Relaxed point defects in Ni3InN (Pm-3m)

Each is one defect in a periodic cell, named by the atoms that it adds and removes. Nearby atoms may have rearranged, and its site needn't be the most stable one. Unless it was free, the lattice is the bulk crystal's, which may come from another functional.

One N vacancy (In12N11Ni36), relaxed in PBEsol:
59
Lattice="3.8188 7.6377 3.8188 3.8188 3.8188 -7.6377 -7.6377 3.8188 3.8188" pbc="T T T"
Ni 1.916 3.819 -5.73
Ni 0.007 5.729 -5.721
N 1.921 5.731 -5.725
Ni 3.812 5.728 -5.729
In 0.001 3.818 -3.819
Ni 1.913 5.731 -3.819
In 3.849 7.609 -3.85
In -3.79 7.667 -3.79
In -0.03 7.666 -3.788
Ni 1.906 9.544 -3.818
Ni 5.733 9.545 -3.819
Ni 0.001 1.912 -1.905
Ni -1.907 3.826 -1.907
Ni 1.912 3.818 -1.907
N -1.91 5.734 -1.91
Ni -0.001 5.728 -1.909
N 1.909 5.728 -1.909
Ni -1.909 7.627 -1.909
Ni 1.907 7.638 -1.912
Ni 0.007 9.547 -1.908
N 1.898 9.545 -1.912
Ni 3.812 9.546 -1.916
N 5.73 9.547 -1.911
Ni 1.903 11.456 -1.907
Ni -1.905 1.912 0.001
In -3.819 3.818 0.001
In 0.03 3.793 0.03
Ni -5.721 5.729 0.007
Ni -1.909 5.728 -0.001
Ni 1.909 5.728 0.001
In 3.819 7.638 -0.001
In -3.788 7.666 -0.03
In -0.03 7.663 -0.03
Ni -1.908 9.547 0.007
Ni 1.905 9.545 -0.001
In -0.029 11.427 -0.029
Ni 1.904 13.368 0
Ni -5.73 3.819 1.916
Ni -1.907 3.818 1.912
Ni 1.909 3.829 1.909
N -5.725 5.731 1.921
Ni -3.819 5.731 1.913
N -1.909 5.728 1.909
Ni 0.001 5.728 1.909
N 1.91 5.722 1.91
Ni -1.912 7.638 1.907
Ni 1.907 7.631 1.907
Ni -3.818 9.544 1.906
N -1.912 9.545 1.898
Ni -0.001 9.545 1.905
N 1.909 9.547 1.909
Ni -1.907 11.456 1.903
Ni 0 13.368 1.904
Ni -5.729 5.728 3.812
In -3.85 7.609 3.849
In -0.001 7.638 3.819
Ni -1.916 9.546 3.812
Ni -3.819 9.545 5.733
N -1.911 9.547 5.73
